Relaxed structures from a DFT study of interstitial O at the 90° Shockley partial in Ge (Fd-3m)

They can include metastable forms and reference structures, such as a clean host or a free molecule. Learned potentials proposed many of the starting structures, and made any amorphous part.

The defect in the dipole's cell (Ge576O), relaxed in r2SCAN:
577
Lattice="19.6782 -19.7375 0.0104 21.9969 19.7375 -0.0297 0 0 16.0607" pbc="T T T"
Ge 20.526 -16.855 0.01
Ge 22.803 -16.018 0.011
Ge 15.764 -13.551 0.005
Ge 22.705 -13.56 0.008
Ge 18.076 -12.725 0.011
Ge 24.982 -12.693 0.006
Ge 11.005 -10.3 0.014
Ge 18.033 -10.261 0.008
Ge 24.952 -10.252 0.003
Ge 20.352 -9.446 0.006
Ge 20.374 -6.985 0.007
Ge 27.268 -6.995 -0.005
Ge 15.731 -6.161 0.001
Ge 22.697 -6.165 0.003
Ge 29.576 -6.194 0.017
Ge 8.612 -6.147 0.008
Ge 36.319 -3.785 -0.013
Ge 15.83 -3.691 0.002
Ge 22.793 -3.704 0.002
Ge 29.607 -3.75 0.026
Ge 3.831 -2.878 0.02
Ge 18.201 -2.88 0.001
Ge 25.121 -2.884 -0.007
Ge 18.514 -0.427 0.009
Ge 1.136 0.414 0.029
Ge 20.846 0.417 -0.011
Ge 7.681 2.917 -0.005
Ge 21.143 2.87 0
Ge 14.358 3.02 0.017
Ge 30.527 3.593 -0.013
Ge 23.488 3.701 -0.003
Ge 16.659 3.767 0.003
Ge 30.636 6.092 0.01
Ge 16.721 6.204 0.006
Ge 23.604 6.163 -0.002
Ge 32.996 6.931 -0.019
Ge 19.025 7.01 -0.002
Ge 25.947 6.972 -0.001
Ge 25.98 9.442 -0.003
Ge 12.161 9.46 -0.013
Ge 19.046 9.458 0.001
Ge 14.459 10.261 0.024
Ge 21.35 10.283 -0.007
Ge 28.314 10.259 0.008
Ge 21.314 12.741 -0.009
Ge 28.289 12.737 -0.005
Ge 16.717 13.516 -0.013
Ge 23.62 13.564 -0.012
Ge 23.525 16.024 -0.014
Ge 18.896 16.835 -0.015
Ge 3.501 -0.414 0.08
Ge 7.953 0.448 0.071
Ge 14.431 12.694 0.059
Ge 31.913 -2.963 0.162
Ge 13.923 0.642 0.275
Ge 32.461 -0.614 0.7
Ge 11.605 0.649 1.305
Ge 34.773 -0.596 1.737
Ge 11.046 3.002 1.841
Ge 12.197 -6.086 1.942
Ge 12.232 -3.58 1.874
Ge 24.324 0.402 1.939
Ge 8.722 7.069 1.937
Ge 17.084 -16.85 2.018
Ge 19.37 -16.014 2.023
Ge 19.248 -13.557 2.017
Ge 26.131 -13.526 1.998
Ge 14.534 -12.779 2.016
Ge 21.548 -12.733 2.014
Ge 14.519 -10.288 2.009
Ge 21.505 -10.278 2.011
Ge 28.38 -10.247 1.983
Ge 16.853 -9.455 2.019
Ge 30.693 -9.491 2.003
Ge 9.837 -9.441 2.024
Ge 23.805 -9.448 2.012
Ge 30.684 -7.073 2.01
Ge 16.878 -6.978 2.021
Ge 23.821 -7.001 2.011
Ge 9.843 -6.93 2.011
Ge 19.222 -6.167 2.017
Ge 26.127 -6.194 2.003
Ge 26.195 -3.75 2.005
Ge 5.035 -3.69 2.033
Ge 19.322 -3.701 2.021
Ge 28.498 -2.976 2.041
Ge 35.217 -2.991 2.01
Ge 21.669 -2.876 2.01
Ge 7.356 -2.829 2.043
Ge 14.676 -2.818 1.987
Ge 28.694 -0.539 1.959
Ge 21.954 -0.421 1.991
Ge 17.487 0.424 2.039
Ge 39.377 0.42 1.985
O 33.114 2.53 1.95
Ge 4.277 2.886 2.014
Ge 17.715 2.881 2.015
Ge 24.639 2.855 1.995
Ge 27.03 3.641 1.989
Ge 34.542 3.616 1.975
Ge 20.035 3.707 2.011
Ge 6.519 3.769 1.979
Ge 13.274 3.9 1.998
Ge 27.12 6.123 1.996
Ge 34.186 6.094 1.988
Ge 20.143 6.164 2.007
Ge 13.301 6.305 2.011
Ge 29.482 6.92 2.037
Ge 15.61 7.038 2.014
Ge 22.463 6.995 2.004
Ge 29.504 9.425 2.014
Ge 15.612 9.466 2.026
Ge 22.498 9.457 2.004
Ge 17.903 10.285 2.008
Ge 24.82 10.279 2.002
Ge 17.864 12.729 2.007
Ge 24.794 12.746 2
Ge 20.152 13.558 2
Ge 27.115 13.579 2.002
Ge 20.053 16.008 1.992
Ge 22.333 16.847 1.992
Ge 22.024 19.31 2.001
Ge 32.969 -6.27 2.104
Ge 15.175 -0.386 2.085
Ge 4.675 0.433 2.087
Ge 31.331 2.632 2.1
Ge 32.954 -3.845 2.164
Ge 7.088 -0.357 2.196
Ge 30.939 0.24 2.405
Ge 11.74 -0.358 3.607
Ge 35.775 0.368 3.83
Ge 11.13 -2.767 3.909
Ge 38.182 -0.434 3.935
Ge 9.892 3.855 3.862
Ge 9.877 6.278 3.921
Ge 20.534 -16.851 4.033
Ge 22.809 -16.01 4.032
Ge 15.753 -13.575 4.024
Ge 22.7 -13.56 4.024
Ge 18.068 -12.742 4.023
Ge 24.986 -12.73 4.017
Ge 11.006 -10.307 4.026
Ge 18.032 -10.277 4.021
Ge 24.942 -10.287 4.016
Ge 20.351 -9.458 4.02
Ge 27.233 -9.469 3.999
Ge 13.338 -9.433 4.007
Ge 20.376 -6.997 4.02
Ge 27.23 -7.044 4.011
Ge 13.351 -6.927 3.985
Ge 29.54 -6.314 4.016
Ge 22.693 -6.169 4.018
Ge 8.682 -6.059 4.03
Ge 15.713 -6.132 4.027
Ge 29.558 -3.912 4.031
Ge 36.332 -3.762 4.038
Ge 22.789 -3.713 4.016
Ge 15.785 -3.65 4.035
Ge 8.67 -3.537 4.023
Ge 3.801 -2.889 4.031
Ge 18.178 -2.864 4.03
Ge 25.108 -2.893 4.011
Ge 3.481 -0.424 4.036
Ge 25.319 -0.435 3.993
Ge 1.156 0.423 4.011
Ge 20.864 0.415 4.035
Ge 27.629 0.362 3.951
Ge 35.62 2.843 4.03
Ge 14.294 2.908 3.981
Ge 21.155 2.871 4.015
Ge 7.628 3.016 4.014
Ge 16.605 3.714 4.018
Ge 23.502 3.698 4.005
Ge 37.909 3.699 4.021
Ge 16.698 6.168 4.02
Ge 23.617 6.166 4.007
Ge 33.001 6.92 4.013
Ge 19.007 6.987 4.013
Ge 25.962 6.978 4.002
Ge 12.163 7.074 4.015
Ge 19.035 9.439 4.011
Ge 12.155 9.493 4.022
Ge 26 9.459 4.004
Ge 14.467 10.25 4.041
Ge 21.339 10.272 4.012
Ge 28.338 10.294 4.013
Ge 21.305 12.729 4.008
Ge 28.337 12.79 4.004
Ge 16.717 13.532 4.023
Ge 23.608 13.553 4.005
Ge 23.504 16.01 3.999
Ge 18.902 16.851 3.999
Ge 18.493 -0.41 4.087
Ge 14.033 0.446 4.063
Ge 28.114 2.802 4.05
Ge 30.639 6.08 4.078
Ge 14.448 12.672 4.075
Ge 31.788 -3.01 4.188
Ge 30.543 3.578 4.193
Ge 8.053 0.627 4.3
Ge 31.201 -0.668 4.724
Ge 10.362 0.64 5.343
Ge 28.892 -0.66 5.759
Ge 34.891 -0.447 5.945
Ge 39.362 0.409 5.943
Ge 10.927 2.981 5.869
Ge 19.239 -13.566 6.037
Ge 26.13 -13.512 6.039
Ge 14.564 -12.741 6.027
Ge 21.54 -12.741 6.034
Ge 14.531 -10.263 6.013
Ge 21.498 -10.285 6.031
Ge 28.388 -10.26 6.002
Ge 23.8 -9.46 6.023
Ge 30.687 -9.462 6.039
Ge 9.838 -9.447 6.036
Ge 16.864 -9.447 6.025
Ge 16.89 -6.978 6.023
Ge 23.813 -7.013 6.026
Ge 30.679 -7.043 6.047
Ge 9.843 -6.941 6.033
Ge 19.231 -6.168 6.026
Ge 26.117 -6.211 6.019
Ge 12.192 -6.094 6.009
Ge 26.169 -3.777 6.022
Ge 5.017 -3.712 6.027
Ge 19.335 -3.707 6.026
Ge 12.219 -3.59 5.984
Ge 28.471 -3.036 6.012
Ge 21.68 -2.877 6.025
Ge 35.165 -2.917 6.024
Ge 7.318 -2.825 6.019
Ge 21.968 -0.424 6.039
Ge 24.298 0.418 6.022
Ge 4.283 2.898 6.029
Ge 17.701 2.875 6.029
Ge 24.611 2.872 6.029
Ge 13.235 3.745 5.997
Ge 20.031 3.7 6.021
Ge 26.977 3.681 6.032
Ge 34.332 3.669 6.015
Ge 6.531 3.792 6.043
Ge 34.24 6.143 6.014
Ge 13.269 6.19 6.006
Ge 20.14 6.162 6.021
Ge 27.107 6.152 6.021
Ge 8.738 7.046 5.957
Ge 15.574 6.994 6.028
Ge 22.464 6.985 6.016
Ge 15.594 9.434 6.045
Ge 22.497 9.447 6.016
Ge 29.496 9.451 6.029
Ge 17.894 10.253 6.019
Ge 24.82 10.265 6.014
Ge 17.867 12.696 6.015
Ge 24.788 12.732 6.01
Ge 20.147 13.559 6.014
Ge 27.107 13.56 6.011
Ge 20.058 16.017 6.01
Ge 22.341 16.851 6.008
Ge 22.046 19.317 5.983
Ge 17.079 -16.862 6.057
Ge 19.366 -16.024 6.05
Ge 32.978 -6.267 6.09
Ge 32.949 -3.846 6.143
Ge 14.63 -2.816 6.068
Ge 6.807 -0.386 6.129
Ge 4.505 0.43 6.068
Ge 17.315 0.43 6.096
Ge 32.002 2.796 6.127
Ge 29.464 6.963 6.053
Ge 14.89 -0.347 6.203
Ge 32.605 0.383 6.415
Ge 10.231 -0.391 7.62
Ge 10.851 -2.805 7.915
Ge 27.934 0.34 7.855
Ge 36.037 0.381 7.922
Ge 9.898 3.842 7.91
Ge 22.809 -16.017 8.05
Ge 15.745 -13.565 8.042
Ge 22.706 -13.559 8.041
Ge 18.063 -12.737 8.044
Ge 24.983 -12.692 8.038
Ge 11.01 -10.298 8.045
Ge 18.026 -10.27 8.04
Ge 24.952 -10.251 8.035
Ge 13.347 -9.457 8.023
Ge 20.347 -9.45 8.038
Ge 27.253 -9.433 8.01
Ge 13.377 -6.968 8
Ge 20.374 -6.988 8.039
Ge 27.269 -6.994 8.026
Ge 15.73 -6.16 8.032
Ge 22.698 -6.165 8.035
Ge 29.576 -6.194 8.049
Ge 8.612 -6.146 8.039
Ge 36.318 -3.79 8.009
Ge 8.529 -3.67 8.027
Ge 15.83 -3.691 8.033
Ge 22.798 -3.703 8.036
Ge 18.2 -2.88 8.033
Ge 25.129 -2.88 8.027
Ge 18.512 -0.426 8.042
Ge 25.509 -0.435 7.961
Ge 38.343 -0.433 7.983
Ge 20.844 0.418 8.023
Ge 28.207 2.808 7.982
Ge 35.533 2.82 8.029
Ge 7.685 2.916 8.024
Ge 21.141 2.871 8.035
Ge 14.356 3.02 8.046
Ge 23.485 3.702 8.036
Ge 37.84 3.707 8.022
Ge 16.656 3.768 8.033
Ge 30.653 6.086 8.041
Ge 16.719 6.205 8.037
Ge 23.606 6.164 8.03
Ge 9.87 6.263 7.966
Ge 33.003 6.934 8.018
Ge 12.168 7.038 8.009
Ge 19.024 7.011 8.029
Ge 25.95 6.972 8.031
Ge 25.981 9.442 8.028
Ge 12.161 9.458 8.018
Ge 19.045 9.46 8.031
Ge 21.349 10.285 8.023
Ge 28.315 10.259 8.04
Ge 21.313 12.742 8.021
Ge 28.289 12.737 8.025
Ge 16.718 13.513 8.015
Ge 23.619 13.564 8.019
Ge 23.524 16.024 8.018
Ge 18.892 16.837 8.014
Ge 20.534 -16.855 8.055
Ge 29.607 -3.749 8.058
Ge 3.83 -2.879 8.051
Ge 3.501 -0.415 8.113
Ge 1.136 0.414 8.063
Ge 7.954 0.447 8.101
Ge 30.628 3.583 8.062
Ge 14.459 10.258 8.055
Ge 14.432 12.69 8.089
Ge 31.917 -2.984 8.184
Ge 13.922 0.643 8.304
Ge 32.477 -0.639 8.704
Ge 11.604 0.649 9.335
Ge 34.788 -0.626 9.753
Ge 12.232 -3.579 9.905
Ge 11.047 3.002 9.872
Ge 19.245 -13.558 10.047
Ge 26.134 -13.526 10.029
Ge 14.511 -12.797 10.047
Ge 21.547 -12.731 10.045
Ge 14.505 -10.3 10.04
Ge 21.508 -10.274 10.042
Ge 28.382 -10.248 10.013
Ge 16.843 -9.464 10.049
Ge 30.694 -9.493 10.033
Ge 23.81 -9.439 10.043
Ge 30.684 -7.075 10.041
Ge 23.834 -6.988 10.042
Ge 9.844 -6.929 10.041
Ge 19.219 -6.171 10.048
Ge 26.144 -6.17 10.034
Ge 12.197 -6.085 9.973
Ge 26.232 -3.717 10.037
Ge 35.218 -3.014 10.039
Ge 21.67 -2.876 10.041
Ge 14.674 -2.817 10.017
Ge 28.801 -0.451 9.992
Ge 21.958 -0.421 10.021
Ge 24.331 0.405 9.969
Ge 39.368 0.42 10.016
Ge 4.29 2.886 10.043
Ge 17.709 2.883 10.045
Ge 24.654 2.858 10.024
Ge 34.179 3.53 10.028
Ge 27.054 3.641 10.018
Ge 20.027 3.709 10.04
Ge 6.528 3.77 10.009
Ge 13.274 3.899 10.028
Ge 27.128 6.124 10.026
Ge 34.165 6.051 10.021
Ge 20.141 6.166 10.037
Ge 13.301 6.304 10.042
Ge 15.609 7.039 10.046
Ge 22.462 6.997 10.034
Ge 8.724 7.069 9.968
Ge 29.508 9.423 10.043
Ge 22.497 9.459 10.034
Ge 17.903 10.286 10.039
Ge 24.819 10.28 10.031
Ge 17.862 12.73 10.038
Ge 24.794 12.746 10.03
Ge 20.151 13.559 10.031
Ge 27.115 13.579 10.032
Ge 20.049 16.009 10.022
Ge 22.329 16.847 10.022
Ge 22.019 19.31 10.032
Ge 17.056 -16.853 10.05
Ge 19.353 -16.015 10.053
Ge 9.84 -9.44 10.054
Ge 16.874 -6.984 10.052
Ge 32.969 -6.276 10.134
Ge 5.035 -3.69 10.063
Ge 19.322 -3.703 10.052
Ge 28.545 -2.914 10.074
Ge 7.357 -2.829 10.073
Ge 15.172 -0.386 10.115
Ge 4.678 0.432 10.118
Ge 17.483 0.425 10.069
Ge 31.712 2.762 10.144
Ge 29.492 6.918 10.066
Ge 15.611 9.466 10.058
Ge 32.951 -3.852 10.195
Ge 7.09 -0.358 10.227
Ge 31.097 0.354 10.445
Ge 11.74 -0.358 11.638
Ge 11.129 -2.767 11.94
Ge 35.756 0.353 11.862
Ge 9.895 3.855 11.893
Ge 20.546 -16.851 12.047
Ge 15.737 -13.584 12.049
Ge 24.988 -12.727 12.046
Ge 24.945 -10.283 12.045
Ge 20.347 -9.46 12.049
Ge 27.236 -9.465 12.028
Ge 13.337 -9.43 12.038
Ge 20.376 -6.999 12.049
Ge 27.235 -7.038 12.04
Ge 13.35 -6.926 12.015
Ge 29.544 -6.306 12.044
Ge 22.696 -6.167 12.047
Ge 22.796 -3.71 12.043
Ge 25.118 -2.886 12.039
Ge 25.342 -0.429 12.015
Ge 38.174 -0.435 11.967
Ge 1.155 0.422 12.04
Ge 27.657 0.379 11.97
Ge 35.492 2.824 12.011
Ge 14.293 2.909 12.013
Ge 21.151 2.872 12.039
Ge 7.633 3.016 12.045
Ge 16.602 3.714 12.049
Ge 23.497 3.7 12.024
Ge 37.822 3.685 12.018
Ge 23.617 6.167 12.034
Ge 9.879 6.278 11.952
Ge 33.002 6.922 12.04
Ge 19.006 6.988 12.043
Ge 25.964 6.979 12.029
Ge 12.164 7.074 12.046
Ge 19.034 9.44 12.042
Ge 26 9.459 12.032
Ge 21.338 10.273 12.042
Ge 28.339 10.294 12.04
Ge 21.304 12.73 12.039
Ge 28.337 12.791 12.033
Ge 23.607 13.553 12.035
Ge 23.504 16.01 12.028
Ge 18.898 16.85 12.03
Ge 22.817 -16.008 12.053
Ge 22.702 -13.558 12.051
Ge 18.057 -12.75 12.052
Ge 11.008 -10.305 12.057
Ge 18.026 -10.284 12.051
Ge 8.682 -6.058 12.06
Ge 15.712 -6.131 12.056
Ge 29.568 -3.901 12.059
Ge 36.329 -3.765 12.076
Ge 15.784 -3.649 12.064
Ge 8.67 -3.537 12.053
Ge 3.801 -2.889 12.06
Ge 18.177 -2.864 12.059
Ge 3.481 -0.425 12.066
Ge 18.491 -0.41 12.115
Ge 14.032 0.446 12.094
Ge 20.861 0.416 12.061
Ge 28.162 2.81 12.067
Ge 30.647 6.078 12.11
Ge 16.697 6.168 12.051
Ge 12.156 9.492 12.053
Ge 14.467 10.251 12.073
Ge 14.447 12.674 12.11
Ge 16.716 13.53 12.056
Ge 31.795 -3 12.218
Ge 30.617 3.573 12.187
Ge 8.055 0.626 12.33
Ge 31.231 -0.647 12.754
Ge 10.363 0.639 13.374
Ge 28.906 -0.649 13.782
Ge 10.927 2.981 13.902
Ge 17.084 -16.862 14.03
Ge 19.37 -16.023 14.047
Ge 14.531 -10.262 14.043
Ge 28.388 -10.258 14.031
Ge 26.121 -6.206 14.048
Ge 12.191 -6.094 14.039
Ge 12.219 -3.59 14.015
Ge 28.479 -3.027 14.04
Ge 7.318 -2.825 14.049
Ge 34.888 -0.445 13.991
Ge 24.299 0.419 14.038
Ge 39.357 0.407 13.974
Ge 24.605 2.872 14.041
Ge 13.235 3.744 14.029
Ge 20.031 3.699 14.048
Ge 26.968 3.683 14.03
Ge 34.24 6.143 14.042
Ge 13.269 6.19 14.037
Ge 20.14 6.161 14.049
Ge 27.104 6.153 14.049
Ge 8.738 7.047 13.986
Ge 22.465 6.984 14.044
Ge 22.497 9.447 14.046
Ge 24.82 10.265 14.043
Ge 17.866 12.697 14.049
Ge 24.789 12.732 14.039
Ge 20.147 13.558 14.044
Ge 27.107 13.559 14.04
Ge 20.058 16.016 14.04
Ge 22.341 16.85 14.038
Ge 22.044 19.316 14.011
Ge 19.24 -13.564 14.061
Ge 26.13 -13.511 14.068
Ge 14.564 -12.74 14.056
Ge 21.542 -12.739 14.061
Ge 21.499 -10.283 14.059
Ge 23.801 -9.457 14.052
Ge 30.687 -9.461 14.068
Ge 9.837 -9.446 14.065
Ge 16.864 -9.446 14.055
Ge 16.89 -6.978 14.052
Ge 23.816 -7.01 14.055
Ge 30.68 -7.041 14.076
Ge 9.843 -6.94 14.063
Ge 32.975 -6.258 14.123
Ge 19.231 -6.168 14.054
Ge 26.175 -3.771 14.051
Ge 5.017 -3.712 14.057
Ge 19.334 -3.707 14.052
Ge 21.679 -2.876 14.05
Ge 35.165 -2.914 14.064
Ge 14.63 -2.816 14.098
Ge 21.969 -0.424 14.061
Ge 4.506 0.431 14.096
Ge 17.314 0.43 14.126
Ge 4.283 2.898 14.056
Ge 17.701 2.874 14.059
Ge 34.332 3.67 14.062
Ge 6.531 3.792 14.072
Ge 15.575 6.994 14.06
Ge 29.46 6.965 14.077
Ge 15.594 9.434 14.077
Ge 29.495 9.452 14.056
Ge 17.894 10.254 14.052
Ge 32.946 -3.835 14.183
Ge 6.807 -0.386 14.158
Ge 14.89 -0.347 14.233
Ge 31.999 2.799 14.185
Ge 32.605 0.388 14.475
Ge 10.231 -0.391 15.651
Ge 10.851 -2.805 15.946
Ge 27.911 0.328 15.879
Ge 9.895 3.842 15.942
Ge 27.253 -9.434 16.038
Ge 13.376 -6.97 16.03
Ge 25.492 -0.439 15.983
Ge 38.344 -0.437 16.018
Ge 36.044 0.388 15.962
Ge 28.142 2.804 15.993
Ge 35.677 2.846 15.994
Ge 37.94 3.728 16.011
Ge 9.87 6.264 15.996
Ge 12.167 7.039 16.04
Ge 13.346 -9.459 16.054
Ge 8.528 -3.67 16.058
